Relaxed structures: P-62m TaN(10-10) on R-3c GaF3(10-11)

3 cells of TaN(10-10) on 2 of GaF3(10-11), with [1-210] along [1-10-1]; the film is strained by +3.6% and −5.0% in the plane and +0.6% along its normal. The learned potential PET-MAD placed the film on the substrate, for up to three pairs of terminations. DFT then relaxed up to 6 Å on each side of the interface, with the rest of the substrate held and the rest of the film rigid, and the same atoms of each slab alone.

The interface (60 F, 20 Ga, 27 N and 27 Ta atoms), relaxed in r2SCAN+rVV10:
134
Lattice="2.4146 4.6111 0 -7.2437 4.6111 0 0 0 48" pbc="T T F"
F 0.577 1.336 6.743
Ga -0.072 1.169 8.31
F -4.763 3.894 8.353
F 0.918 4.688 8.449
F -0.718 2.734 8.966
F -1.549 5.197 9.576
F -6.376 5.26 9.765
Ga -0.146 4.242 10.042
Ga -4.727 4.195 10.062
F -3.267 3.163 10.515
F 1.448 3.202 10.511
F -4.145 5.708 10.94
F 0.689 5.649 11.025
F -3.293 8.05 11.452
F -0.871 3.473 11.608
Ga -2.409 2.486 12.033
Ga -4.856 7.12 12.008
F -6.334 6.062 12.477
F -1.524 6.102 12.491
F -3.083 3.969 13.014
F 1.774 3.966 13.01
F -1.536 1.827 13.554
F -3.95 6.438 13.554
Ga 0 0.818 14.008
Ga -2.415 5.429 14.008
F -5.708 4.42 14.462
F -0.879 4.42 14.462
F 0.657 2.287 15.005
F -1.757 6.898 15.005
F -3.293 4.765 15.547
F 1.536 4.765 15.547
Ga -4.829 3.756 16.001
Ga 0 3.756 16.001
F -1.536 2.747 16.455
F -3.95 7.358 16.455
F -5.487 5.225 16.998
F -0.657 5.225 16.998
F -3.95 3.091 17.541
F 0.879 3.091 17.541
Ga -2.415 2.082 17.995
Ga -4.829 6.694 17.995
F -0.879 1.074 18.448
F -3.293 5.685 18.448
F -1.757 3.551 18.991
F -4.172 8.162 18.991
F -5.708 6.029 19.534
F -0.879 6.029 19.534
Ga 0 0.409 19.988
Ga -2.415 5.02 19.988
F -3.95 4.011 20.442
F 0.879 4.011 20.442
F -0.657 1.878 20.984
F -3.072 6.489 20.984
F -6.365 4.356 21.527
F -1.536 4.356 21.527
Ga -4.829 3.347 21.981
Ga 0 3.347 21.981
F -5.725 6.94 22.409
F -3.3 2.348 22.5
F -4.209 4.818 22.977
F 0.674 4.818 22.967
F -0.857 2.664 23.522
F -3.331 7.294 23.485
Ga -2.365 1.655 23.994
Ga -4.882 6.302 23.957
F -1.431 5.181 24.417
F -6.398 5.312 24.495
F -2.932 3.143 25.016
F -5.533 7.769 24.974
F -3.883 5.685 25.399
F -1.535 0.997 25.599
Ga -2.384 4.666 25.944
Ga 2.374 4.579 26.042
F -3.341 8.155 26.277
F -1.652 6.138 26.802
F -1.137 3.673 27.098
F -6.503 5.949 27.086
F -3.603 4.223 27.338
F 1.633 3.667 27.614
Ga -2.968 7.262 27.889
Ta -5.969 6.605 29.038
Ta -1.159 3.494 29.153
N -5.562 4.456 29.327
Ta -3.585 5.083 29.271
N -0.675 1.478 29.417
N -3.069 2.955 29.479
N 0.586 3.723 30.243
N -1.815 5.243 30.282
N -4.332 6.803 30.343
Ta -4.744 8.978 30.639
Ta 0.105 5.898 30.652
Ta -2.333 7.389 30.668
N -0.837 0.993 32.138
Ta 0.097 2.814 32.068
N -5.682 4.068 32.131
Ta -2.309 4.334 32.081
Ta -4.753 5.887 32.112
N -3.259 2.523 32.151
Ta 0.082 5.867 33.636
Ta -2.332 7.41 33.637
Ta -4.748 8.946 33.635
N 0.542 3.685 33.873
N -1.871 5.22 33.879
N -4.282 6.766 33.894
N -0.661 1.389 34.873
N -3.075 2.926 34.873
N -5.49 4.463 34.873
Ta -1.121 3.564 35.142
Ta -3.536 5.101 35.142
Ta -5.95 6.638 35.142
Ta 1.281 5.088 36.63
Ta -1.134 6.625 36.63
Ta -3.548 8.162 36.63
N 0.359 3.286 36.656
N -2.056 4.823 36.656
N -4.471 6.36 36.656
Ta -1.135 3.541 38.155
Ta -3.55 5.078 38.155
Ta -5.964 6.615 38.155
N -0.683 1.359 38.382
N -3.098 2.896 38.382
N -5.512 4.433 38.382
N 0.513 3.643 39.48
N -1.902 5.18 39.48
N -4.316 6.717 39.48
Ta 0.085 5.889 39.702
Ta -2.329 7.426 39.702
Ta -4.744 8.963 39.702
N -0.795 1.062 41.069
N -3.21 2.6 41.069
N -5.624 4.137 41.069
Ta 0.004 2.769 41.208
Ta -2.41 4.306 41.208
Ta -4.825 5.843 41.208

The slab of R-3c GaF3(10-11) alone (60 F and 20 Ga atoms), relaxed in r2SCAN+rVV10:
80
Lattice="2.4146 4.6111 0 -7.2437 4.6111 0 0 0 35.84" pbc="T T F"
F 0.577 1.336 6.643
Ga -0.072 1.169 8.209
F -4.763 3.894 8.253
F 0.918 4.688 8.349
F -0.718 2.734 8.866
F -1.549 5.197 9.475
F -6.376 5.26 9.664
Ga -0.146 4.242 9.941
Ga -4.727 4.195 9.961
F -3.267 3.163 10.415
F 1.448 3.202 10.41
F -4.145 5.708 10.839
F 0.689 5.649 10.924
F -3.293 8.05 11.352
F -0.871 3.473 11.508
Ga -2.409 2.486 11.933
Ga -4.856 7.12 11.907
F -6.334 6.062 12.377
F -1.524 6.102 12.39
F -3.083 3.969 12.914
F 1.774 3.966 12.909
F -1.536 1.827 13.454
F -3.95 6.438 13.454
Ga 0 0.818 13.908
Ga -2.415 5.429 13.908
F -5.708 4.42 14.361
F -0.879 4.42 14.361
F 0.657 2.287 14.904
F -1.757 6.898 14.904
F -3.293 4.765 15.447
F 1.536 4.765 15.447
Ga -4.829 3.756 15.901
Ga 0 3.756 15.901
F -1.536 2.747 16.355
F -3.95 7.358 16.355
F -5.487 5.225 16.897
F -0.657 5.225 16.897
F -3.95 3.091 17.44
F 0.879 3.091 17.44
Ga -2.415 2.082 17.894
Ga -4.829 6.694 17.894
F -0.879 1.074 18.348
F -3.293 5.685 18.348
F -1.757 3.551 18.891
F -4.172 8.162 18.891
F -5.708 6.029 19.433
F -0.879 6.029 19.433
Ga 0 0.409 19.887
Ga -2.415 5.02 19.887
F -3.95 4.011 20.341
F 0.879 4.011 20.341
F -0.657 1.878 20.884
F -3.072 6.489 20.884
F -6.365 4.356 21.427
F -1.536 4.356 21.427
Ga -4.829 3.347 21.88
Ga 0 3.347 21.88
F -3.3 2.356 22.313
F -5.732 6.949 22.426
F -4.206 4.816 22.889
F 0.652 4.819 22.863
F -0.907 2.692 23.396
F -3.322 7.321 23.417
Ga -2.43 1.687 23.851
Ga -4.789 6.265 23.932
F -1.558 5.314 24.261
F -6.352 5.326 24.467
F -3.106 3.127 24.871
F -5.503 7.68 24.999
F -1.569 1.002 25.365
F -3.843 5.581 25.417
Ga -2.247 4.527 25.843
Ga 2.316 4.594 25.858
F -3.28 8.141 26.185
F -0.83 3.579 26.267
F -1.679 6.032 26.924
F -3.281 4.051 27.44
F -0.089 0.338 27.546
Ga -2.311 7.589 27.602
F -2.979 7.434 29.163

The strained slab of P-62m TaN(10-10) alone (27 N and 27 Ta atoms), relaxed in r2SCAN+rVV10:
54
Lattice="2.4146 4.6111 0 -7.2437 4.6111 0 0 0 25.6" pbc="T T F"
Ta -1.357 3.549 6.795
Ta -3.772 5.086 6.795
Ta -6.187 6.623 6.795
N -0.881 1.498 6.942
N -3.296 3.035 6.942
N -5.71 4.572 6.942
N 0.392 3.802 7.825
N -2.023 5.34 7.825
N -4.438 6.877 7.825
Ta 2.316 4.423 8.192
Ta -0.099 5.96 8.192
Ta -2.513 7.497 8.192
Ta -0.091 2.905 9.646
Ta -2.506 4.442 9.646
Ta -4.92 5.979 9.646
N -1.025 1.087 9.683
N -3.44 2.624 9.683
N -5.854 4.161 9.683
Ta 2.318 4.428 11.182
Ta -0.096 5.965 11.182
Ta -2.511 7.503 11.182
N 0.366 3.786 11.432
N -2.049 5.323 11.432
N -4.463 6.86 11.432
N -0.84 1.485 12.422
N -3.255 3.022 12.422
N -5.669 4.559 12.422
Ta -1.3 3.66 12.691
Ta -3.715 5.197 12.691
Ta -6.13 6.734 12.691
N 0.179 3.382 14.205
N -2.235 4.919 14.205
Ta 1.101 5.184 14.179
N -4.65 6.456 14.205
Ta -1.313 6.721 14.179
Ta -3.728 8.258 14.179
Ta 1.1 2.1 15.704
Ta -1.315 3.637 15.704
Ta -3.729 5.174 15.704
N -0.863 1.455 15.931
N -3.277 2.991 15.931
N -5.692 4.529 15.931
N 0.334 3.738 17.029
N -2.081 5.276 17.029
N -4.495 6.812 17.029
Ta 2.321 4.448 17.251
Ta -0.094 5.985 17.251
Ta -2.508 7.522 17.251
N -0.975 1.158 18.618
N -3.389 2.696 18.618
N -5.804 4.232 18.618
Ta -0.175 2.865 18.757
Ta -2.59 4.402 18.757
Ta -5.004 5.939 18.757

The interface (60 F, 20 Ga, 27 N and 27 Ta atoms), relaxed in r2SCAN+rVV10:
134
Lattice="2.4146 4.6111 0 -7.2437 4.6111 0 0 0 48" pbc="T T F"
F 0.557 1.315 6.672
Ga -0.073 1.163 8.254
F -4.769 3.882 8.305
F 0.905 4.684 8.397
F -0.71 2.729 8.907
F -1.553 5.184 9.516
F -6.375 5.256 9.706
Ga -4.731 4.183 10.009
Ga -0.149 4.237 9.993
F -3.261 3.159 10.457
F 1.447 3.191 10.457
F -4.144 5.695 10.89
F 0.686 5.653 10.97
F -3.297 8.045 11.403
F -0.868 3.466 11.566
Ga -2.409 2.484 11.985
Ga -4.859 7.112 11.958
F -6.335 6.051 12.426
F -1.531 6.1 12.435
F -3.074 3.972 12.961
F 1.781 3.962 12.961
F -1.536 1.827 13.508
F -3.95 6.438 13.508
Ga 0 0.818 13.962
Ga -2.415 5.429 13.962
F -5.708 4.42 14.416
F -0.879 4.42 14.416
F 0.657 2.287 14.959
F -1.757 6.898 14.959
F -3.293 4.765 15.501
F 1.536 4.765 15.501
Ga -4.829 3.756 15.955
Ga 0 3.756 15.955
F -1.536 2.747 16.409
F -3.95 7.358 16.409
F -5.487 5.225 16.952
F -0.657 5.225 16.952
F -3.95 3.091 17.494
F 0.879 3.091 17.494
Ga -2.415 2.082 17.948
Ga -4.829 6.694 17.948
F -0.879 1.074 18.402
F -3.293 5.685 18.402
F -1.757 3.551 18.945
F -4.172 8.162 18.945
F -5.708 6.029 19.488
F -0.879 6.029 19.488
Ga 0 0.409 19.942
Ga -2.415 5.02 19.942
F -3.95 4.011 20.395
F 0.879 4.011 20.395
F -0.657 1.878 20.938
F -3.072 6.489 20.938
F -6.365 4.356 21.481
F -1.536 4.356 21.481
Ga -4.829 3.347 21.935
Ga 0 3.347 21.935
F -5.721 6.958 22.39
F -3.342 2.306 22.517
F 0.673 4.792 22.938
F -4.211 4.857 22.863
F -0.894 2.647 23.463
F -3.322 7.372 23.459
Ga -4.823 6.344 23.913
Ga -2.374 1.603 24.002
F -1.321 5.014 24.535
F -6.272 5.316 24.502
F -3.044 3.058 25.018
F -5.452 7.785 25.005
F -3.767 5.605 25.231
F -1.378 1.022 25.53
Ga -2.434 4.522 26.005
Ga -7.11 4.62 26.032
F -3.319 7.993 26.288
F -1.501 5.89 26.866
F -6.353 6.097 27.11
F -1.729 3.24 27.219
F -3.736 5.034 27.442
F 1.934 4.338 27.812
Ga -2.803 6.948 27.899
Ta 0.548 1.139 29.152
Ta -1.871 2.757 29.29
Ta -4.261 4.254 29.423
N 0.08 3.202 29.549
N -2.281 4.832 29.576
N -4.767 6.344 29.554
N -1.16 0.95 30.351
N -6.041 4.059 30.433
N -3.537 2.485 30.477
Ta 1.71 3.372 30.771
Ta -0.672 4.929 30.79
Ta -3.083 6.504 30.799
Ta -0.686 1.854 32.197
Ta -3.09 3.404 32.245
Ta -5.538 4.949 32.223
N 0.254 3.672 32.272
N -2.158 5.225 32.285
N -4.58 6.757 32.273
Ta 1.741 3.416 33.769
Ta -0.67 4.953 33.773
Ta -3.088 6.49 33.77
N -1.132 0.991 34.007
N -3.551 2.524 34.029
N -5.966 4.064 34.02
N 0.07 3.287 35.009
N -2.344 4.824 35.009
N -4.759 6.361 35.009
Ta 0.53 1.111 35.278
Ta -1.884 2.648 35.278
Ta -4.299 4.186 35.278
N -0.949 1.39 36.792
N -3.364 2.927 36.792
Ta 0.543 4.199 36.766
N -5.778 4.464 36.792
Ta -1.872 5.736 36.766
Ta -4.286 7.273 36.766
Ta 0.544 1.135 38.29
Ta -1.87 2.672 38.29
Ta -4.285 4.209 38.29
N 0.092 3.317 38.518
N -2.322 4.854 38.518
N -4.737 6.391 38.518
N -1.104 1.033 39.616
N -3.518 2.57 39.616
N -5.933 4.107 39.616
Ta 1.738 3.398 39.838
Ta -0.676 4.935 39.838
Ta -3.091 6.472 39.838
N 0.204 3.613 41.205
N -2.21 5.15 41.205
N -4.625 6.687 41.205
Ta -0.595 1.907 41.344
Ta -3.01 3.444 41.344
Ta -5.424 4.981 41.344

The slab of R-3c GaF3(10-11) alone (60 F and 20 Ga atoms), relaxed in r2SCAN+rVV10:
80
Lattice="2.4146 4.6111 0 -7.2437 4.6111 0 0 0 35.84" pbc="T T F"
F 0.557 1.315 6.631
Ga -0.073 1.163 8.213
F -4.769 3.882 8.264
F 0.905 4.684 8.356
F -0.71 2.729 8.866
F -1.553 5.184 9.475
F -6.375 5.256 9.665
Ga -4.731 4.183 9.969
Ga -0.149 4.237 9.952
F -3.261 3.159 10.416
F 1.447 3.191 10.416
F -4.144 5.695 10.85
F 0.686 5.653 10.929
F -3.297 8.045 11.362
F -0.868 3.466 11.525
Ga -2.409 2.484 11.944
Ga -4.859 7.112 11.917
F -6.335 6.051 12.385
F -1.531 6.1 12.395
F -3.074 3.972 12.921
F 1.781 3.962 12.92
F -1.536 1.827 13.467
F -3.95 6.438 13.467
Ga 0 0.818 13.921
Ga -2.415 5.429 13.921
F -5.708 4.42 14.375
F -0.879 4.42 14.375
F 0.657 2.287 14.918
F -1.757 6.898 14.918
F -3.293 4.765 15.46
F 1.536 4.765 15.46
Ga -4.829 3.756 15.915
Ga 0 3.756 15.915
F -1.536 2.747 16.368
F -3.95 7.358 16.368
F -5.487 5.225 16.911
F -0.657 5.225 16.911
F -3.95 3.091 17.454
F 0.879 3.091 17.454
Ga -2.415 2.082 17.908
Ga -4.829 6.694 17.908
F -0.879 1.074 18.362
F -3.293 5.685 18.362
F -1.757 3.551 18.904
F -4.172 8.162 18.904
F -5.708 6.029 19.447
F -0.879 6.029 19.447
Ga 0 0.409 19.901
Ga -2.415 5.02 19.901
F -3.95 4.011 20.355
F 0.879 4.011 20.355
F -0.657 1.878 20.898
F -3.072 6.489 20.898
F -6.365 4.356 21.44
F -1.536 4.356 21.44
Ga -4.829 3.347 21.894
Ga 0 3.347 21.894
F -3.3 2.357 22.327
F -5.732 6.949 22.44
F -4.206 4.817 22.903
F 0.652 4.818 22.878
F -0.907 2.691 23.41
F -3.322 7.321 23.431
Ga -2.431 1.687 23.865
Ga -4.789 6.266 23.946
F -1.559 5.315 24.275
F -6.353 5.327 24.48
F -3.106 3.127 24.884
F -5.502 7.68 25.014
F -1.569 1.002 25.379
F -3.844 5.58 25.431
Ga -2.247 4.526 25.857
Ga 2.317 4.595 25.872
F -3.279 8.14 26.196
F -0.83 3.579 26.283
F -1.681 6.032 26.939
F -3.283 4.05 27.455
F -0.08 0.344 27.559
Ga -2.314 7.589 27.616
F -2.99 7.433 29.174

The interface (60 F, 20 Ga, 27 N and 27 Ta atoms), relaxed in r2SCAN+rVV10:
134
Lattice="2.4146 4.6111 0 -7.2437 4.6111 0 0 0 48" pbc="T T F"
F 0.557 1.315 6.629
Ga -0.073 1.163 8.212
F -4.769 3.882 8.262
F 0.905 4.684 8.354
F -0.71 2.729 8.865
F -1.553 5.184 9.474
F -6.375 5.256 9.664
Ga -4.731 4.183 9.967
Ga -0.149 4.237 9.95
F -3.261 3.159 10.415
F 1.447 3.191 10.414
F -4.144 5.695 10.848
F 0.686 5.653 10.928
F -3.297 8.045 11.361
F -0.868 3.466 11.524
Ga -2.409 2.484 11.942
Ga -4.859 7.112 11.916
F -6.335 6.051 12.384
F -1.531 6.1 12.393
F -3.074 3.972 12.919
F 1.781 3.962 12.919
F -1.536 1.827 13.466
F -3.95 6.438 13.466
Ga 0 0.818 13.92
Ga -2.415 5.429 13.92
F -5.708 4.42 14.374
F -0.879 4.42 14.374
F 0.657 2.287 14.916
F -1.757 6.898 14.916
F -3.293 4.765 15.459
F 1.536 4.765 15.459
Ga -4.829 3.756 15.913
Ga 0 3.756 15.913
F -1.536 2.747 16.367
F -3.95 7.358 16.367
F -5.487 5.225 16.91
F -0.657 5.225 16.91
F -3.95 3.091 17.452
F 0.879 3.091 17.452
Ga -2.415 2.082 17.906
Ga -4.829 6.694 17.906
F -0.879 1.074 18.36
F -3.293 5.685 18.36
F -1.757 3.551 18.903
F -4.172 8.162 18.903
F -5.708 6.029 19.445
F -0.879 6.029 19.445
Ga 0 0.409 19.899
Ga -2.415 5.02 19.899
F -3.95 4.011 20.353
F 0.879 4.011 20.353
F -0.657 1.878 20.896
F -3.072 6.489 20.896
F -6.365 4.356 21.439
F -1.536 4.356 21.439
Ga -4.829 3.347 21.892
Ga 0 3.347 21.892
F -3.277 2.383 22.283
F -5.819 6.84 22.485
F 0.662 4.873 22.858
F -4.279 4.769 22.979
F -0.897 2.826 23.409
F -3.365 7.23 23.398
Ga -2.387 1.783 23.791
Ga -4.868 6.196 24.067
F -1.47 5.428 24.319
F 1.644 3.165 24.786
F -2.916 3.268 24.888
F -6.292 5.219 24.935
F -1.402 1.387 25.309
F -3.781 5.544 25.477
Ga -2.042 4.597 25.887
Ga 1.826 4.54 26.037
F -0.228 4.084 26.257
F -4.357 7.932 26.907
F -1.946 6.094 27.009
F -2.369 3.436 27.402
F -0.755 0.976 27.641
F -5.632 5.867 27.944
Ga -2.796 7.491 28.018
Ta 0.186 1.726 29.358
Ta -2.258 3.409 29.429
N -3.701 6.62 29.527
N 1.02 3.455 29.568
Ta -4.654 4.886 29.552
N -1.345 5.076 29.585
Ta 0.119 4.743 30.936
Ta -4.715 7.851 30.914
Ta -2.269 6.305 30.983
N -0.334 0.859 31.15
N -2.73 2.401 31.186
N -5.17 3.925 31.248
N 0.89 3.116 32.246
N -3.948 6.199 32.244
N -1.518 4.661 32.264
Ta -1.081 2.499 32.463
Ta -3.487 4.037 32.483
Ta -5.91 5.575 32.471
N -0.149 1.234 33.982
N -2.557 2.772 33.991
Ta 1.343 4.025 33.993
N -4.979 4.311 33.993
Ta -1.068 5.568 34.004
Ta -3.49 7.105 33.996
Ta -1.085 2.482 35.491
Ta -3.5 4.019 35.491
Ta -5.915 5.556 35.491
N 0.87 3.118 35.761
N -1.545 4.655 35.761
N -3.959 6.192 35.761
N -0.338 0.813 36.739
N -2.752 2.35 36.739
N -5.167 3.887 36.739
Ta 0.126 4.781 37.018
Ta -2.288 6.318 37.018
Ta -4.703 7.855 37.018
Ta 0.125 1.718 38.498
Ta -2.29 3.255 38.498
N 1.069 3.532 38.536
Ta -4.704 4.792 38.498
N -1.346 5.069 38.536
N -3.761 6.606 38.536
Ta 0.156 4.84 40.03
Ta -2.258 6.377 40.03
Ta -4.673 7.914 40.03
N -0.325 0.898 40.37
N -2.739 2.435 40.37
N -5.154 3.972 40.37
Ta -0.974 2.713 41.338
N 0.967 3.222 41.345
Ta -3.388 4.25 41.338
N -1.447 4.76 41.345
Ta -5.803 5.787 41.338
N -3.862 6.296 41.345

The strained slab of P-62m TaN(10-10) alone (27 N and 27 Ta atoms), relaxed in r2SCAN+rVV10:
54
Lattice="2.4146 4.6111 0 -7.2437 4.6111 0 0 0 25.6" pbc="T T F"
Ta 0.045 1.868 6.896
Ta -2.37 3.405 6.896
Ta -4.784 4.942 6.896
N 0.92 3.575 6.973
N -1.495 5.112 6.973
N -3.909 6.649 6.973
Ta -0.013 4.835 8.346
Ta -2.427 6.372 8.346
Ta -4.842 7.909 8.346
N -0.459 0.927 8.607
N -2.873 2.464 8.607
N -5.288 4.001 8.607
N 0.757 3.19 9.666
N -1.657 4.728 9.665
N -4.072 6.265 9.666
Ta -1.206 2.565 9.895
Ta -3.621 4.102 9.895
Ta -6.035 5.639 9.895
N -0.273 1.305 11.403
N -2.687 2.842 11.403
Ta 1.213 4.098 11.412
N -5.102 4.379 11.403
Ta -1.201 5.635 11.412
Ta -3.616 7.172 11.412
Ta -1.21 2.556 12.906
Ta -3.624 4.093 12.906
Ta -6.039 5.63 12.906
N 0.746 3.192 13.175
N -1.669 4.729 13.175
N -4.084 6.266 13.175
N -0.462 0.887 14.154
N -2.877 2.424 14.154
N -5.291 3.961 14.154
Ta 0.002 4.856 14.433
Ta -2.413 6.393 14.433
Ta -4.827 7.93 14.433
Ta 0.001 1.793 15.913
Ta -2.414 3.33 15.913
Ta -4.828 4.867 15.913
N 0.944 3.607 15.951
N -1.47 5.144 15.951
N -3.885 6.681 15.951
Ta 0.032 4.915 17.445
Ta -2.383 6.452 17.445
Ta -4.797 7.989 17.445
N -0.449 0.973 17.785
N -2.863 2.51 17.785
N -5.278 4.047 17.785
Ta -1.098 2.787 18.753
N 0.843 3.297 18.759
Ta -3.513 4.324 18.753
N -1.572 4.834 18.759
Ta -5.927 5.861 18.753
N -3.986 6.371 18.759
